Relaxed structures: I4/mmm Rb2CaH4(001) on P42/mnm SnO2(100)

3 cells of Rb2CaH4(001) on 4 of SnO2(100), with [1-10] along [001]; the film is strained by +1.6% and +0.5% in the plane and −0.2% along its normal. The learned potential PET-MAD placed the film on the substrate, for up to three pairs of terminations. DFT then relaxed up to 6 Å on each side of the interface, with the rest of the substrate held and the rest of the film rigid, and the same atoms of each slab alone.

The interface (9 Ca, 36 H, 64 O, 18 Rb and 32 Sn atoms), relaxed in r2SCAN+rVV10:
159
Lattice="-6.4097 0 0 -3.2048 -9.5039 0 0 0 53.76" pbc="T T F"
O -6.411 -7.779 6.549
O -3.206 -7.779 6.549
O -6.411 -3.027 6.549
O -3.206 -3.027 6.549
Sn -8.013 -7.183 7.584
Sn -4.808 -7.183 7.584
Sn -4.808 -2.431 7.584
Sn -1.603 -2.431 7.584
O -6.41 -6.079 8.443
O -3.205 -6.079 8.443
O -6.41 -1.327 8.443
O -3.205 -1.327 8.443
O -8.013 -8.531 9.101
O -4.809 -8.531 9.101
O -4.809 -3.779 9.101
O -1.604 -3.779 9.101
Sn -6.411 -9.499 9.985
Sn -3.206 -9.499 9.985
Sn -6.411 -4.747 9.985
Sn -3.206 -4.747 9.985
O -8.013 -5.681 10.893
O -4.809 -5.681 10.893
O -4.809 -0.93 10.893
O -1.604 -0.93 10.893
O -6.41 -8.053 11.445
O -3.205 -8.053 11.445
O -6.41 -3.301 11.445
O -3.205 -3.301 11.445
Sn -8.012 -7.128 12.357
Sn -4.807 -7.128 12.357
Sn -4.807 -2.376 12.357
Sn -1.602 -2.376 12.357
O -6.41 -6.204 13.281
O -3.205 -6.204 13.281
O -6.41 -1.452 13.281
O -3.205 -1.452 13.281
O -8.012 -8.58 13.81
O -4.807 -8.58 13.81
O -4.807 -3.828 13.81
O -1.602 -3.828 13.81
Sn -6.41 -4.752 14.733
Sn -3.205 -4.752 14.733
Sn -3.205 0 14.733
Sn 0 0 14.733
O -8.012 -5.676 15.657
O -4.807 -5.676 15.657
O -4.807 -0.923 15.657
O -1.602 -0.923 15.657
O -6.41 -8.052 16.186
O -3.205 -8.052 16.186
O -6.41 -3.3 16.186
O -3.205 -3.3 16.186
Sn -8.012 -7.128 17.109
Sn -4.807 -7.128 17.109
Sn -4.807 -2.376 17.109
Sn -1.602 -2.376 17.109
O -6.41 -6.204 18.033
O -3.205 -6.204 18.033
O -6.41 -1.452 18.033
O -3.205 -1.452 18.033
O -8.012 -8.58 18.562
O -4.807 -8.58 18.562
O -4.807 -3.828 18.562
O -1.602 -3.828 18.562
Sn -6.41 -4.752 19.485
Sn -3.205 -4.752 19.485
Sn -3.205 0 19.485
Sn 0 0 19.485
O -8.013 -5.673 20.411
O -4.807 -5.673 20.411
O -4.81 -0.924 20.416
O -1.6 -0.924 20.415
O -3.205 -8.054 20.949
O -6.41 -8.066 20.963
O -6.41 -3.319 20.973
O -3.205 -3.313 20.963
Sn -8.021 -7.123 21.858
Sn -4.798 -7.123 21.858
Sn -4.805 -2.377 21.867
Sn -1.605 -2.377 21.867
O -6.41 -6.176 22.753
O -3.205 -6.148 22.787
O -6.41 -1.426 22.785
O -3.205 -1.409 22.771
O -8.035 -8.456 23.405
O -4.785 -8.457 23.404
O -4.805 -3.706 23.43
O -1.605 -3.707 23.429
Sn -6.41 -4.827 24.229
Sn -3.206 -0.004 24.23
Sn -3.206 -4.796 24.317
Sn -6.411 -0.089 24.29
O -7.989 -5.419 25.34
O -4.832 -5.424 25.338
O -4.778 -0.623 25.337
O -1.634 -0.62 25.339
Rb -3.23 -7.229 27.664
H -6.425 -7.523 27.772
H -3.221 -4.144 27.756
H -6.423 -1.204 27.845
Rb -3.22 -1.115 27.825
Rb -6.432 -4.351 27.891
H -8.034 -5.855 30.032
H -4.827 -5.854 30.03
H -8.03 -9.031 30.133
H -4.83 -9.031 30.134
Ca -6.43 -7.467 30.071
Ca -3.225 -4.251 30.085
H -4.839 -2.699 30.148
H -1.61 -2.699 30.144
Ca -6.429 -1.098 30.102
Rb -3.225 -7.441 32.242
Rb -6.43 -4.273 32.242
Rb -3.225 -1.105 32.242
H -6.43 -7.441 32.365
H -3.225 -4.273 32.365
H -6.43 -1.105 32.365
H -3.225 -7.441 35.113
H -6.43 -4.273 35.113
H -3.225 -1.105 35.113
Rb -6.43 -7.441 35.236
Rb -3.225 -4.273 35.236
Rb -6.43 -1.105 35.236
H -8.032 -9.025 37.41
H -4.827 -9.025 37.41
Ca -3.225 -7.441 37.41
H -8.032 -5.857 37.41
H -4.827 -5.857 37.41
Ca -6.43 -4.273 37.41
H -4.827 -2.689 37.41
H -1.623 -2.689 37.41
Ca -3.225 -1.105 37.41
Rb -6.43 -7.441 39.585
Rb -3.225 -4.273 39.585
Rb -6.43 -1.105 39.585
H -3.225 -7.441 39.708
H -6.43 -4.273 39.708
H -3.225 -1.105 39.708
H -6.43 -7.441 42.455
H -3.225 -4.273 42.455
H -6.43 -1.105 42.455
Rb -3.225 -7.441 42.578
Rb -6.43 -4.273 42.578
Rb -3.225 -1.105 42.578
H -8.028 -9.023 44.727
H -4.829 -9.025 44.728
Ca -6.427 -7.439 44.749
H -8.034 -5.857 44.728
H -4.824 -5.855 44.727
Ca -3.222 -4.271 44.749
H -4.829 -2.689 44.728
H -1.619 -2.687 44.727
Ca -6.427 -1.103 44.749
Rb -3.224 -7.446 46.926
Rb -6.429 -4.278 46.926
Rb -3.224 -1.11 46.926
H -6.421 -7.444 47.033
H -3.216 -4.276 47.033
H -6.421 -1.108 47.033

The strained slab of I4/mmm Rb2CaH4(001) alone (9 Ca, 36 H and 18 Rb atoms), relaxed in r2SCAN+rVV10:
63
Lattice="-6.4097 0 0 -3.2048 -9.5039 0 0 0 33.6" pbc="T T F"
H -6.43 -7.461 7.177
H -3.225 -4.293 7.177
H -6.429 -1.125 7.177
Rb -3.228 -7.457 7.282
Rb -6.433 -4.289 7.282
Rb -3.228 -1.121 7.282
H -8.035 -9.041 9.484
H -4.835 -9.038 9.483
Ca -6.434 -7.455 9.462
H -8.039 -5.87 9.483
H -4.83 -5.873 9.484
Ca -3.23 -4.287 9.462
H -4.835 -2.702 9.483
H -1.625 -2.705 9.484
Ca -6.435 -1.119 9.462
Rb -3.229 -7.455 11.632
Rb -6.434 -4.287 11.632
Rb -3.229 -1.119 11.632
H -6.434 -7.455 11.755
H -3.229 -4.287 11.755
H -6.434 -1.119 11.755
H -3.229 -7.455 14.503
H -6.434 -4.287 14.503
H -3.229 -1.119 14.503
Rb -6.434 -7.455 14.626
Rb -3.229 -4.287 14.626
Rb -6.434 -1.119 14.626
H -8.036 -9.039 16.8
H -4.831 -9.039 16.8
Ca -3.229 -7.455 16.8
H -8.036 -5.871 16.8
H -4.831 -5.871 16.8
Ca -6.434 -4.287 16.8
H -4.831 -2.703 16.8
H -1.626 -2.703 16.8
Ca -3.229 -1.119 16.8
Rb -6.434 -7.455 18.975
Rb -3.229 -4.287 18.975
Rb -6.434 -1.119 18.975
H -3.229 -7.455 19.098
H -6.434 -4.287 19.098
H -3.229 -1.119 19.098
H -6.434 -7.455 21.846
H -3.229 -4.287 21.846
H -6.434 -1.119 21.846
Rb -3.229 -7.455 21.969
Rb -6.434 -4.287 21.969
Rb -3.229 -1.119 21.969
H -8.032 -9.037 24.117
H -4.833 -9.04 24.119
Ca -6.431 -7.453 24.14
H -8.037 -5.872 24.119
H -4.827 -5.869 24.117
Ca -3.226 -4.285 24.14
H -4.833 -2.704 24.119
H -1.623 -2.701 24.117
Ca -6.431 -1.117 24.14
Rb -3.228 -7.46 26.316
Rb -6.433 -4.293 26.316
Rb -3.228 -1.125 26.316
H -6.425 -7.459 26.423
H -3.22 -4.291 26.423
H -6.425 -1.123 26.423
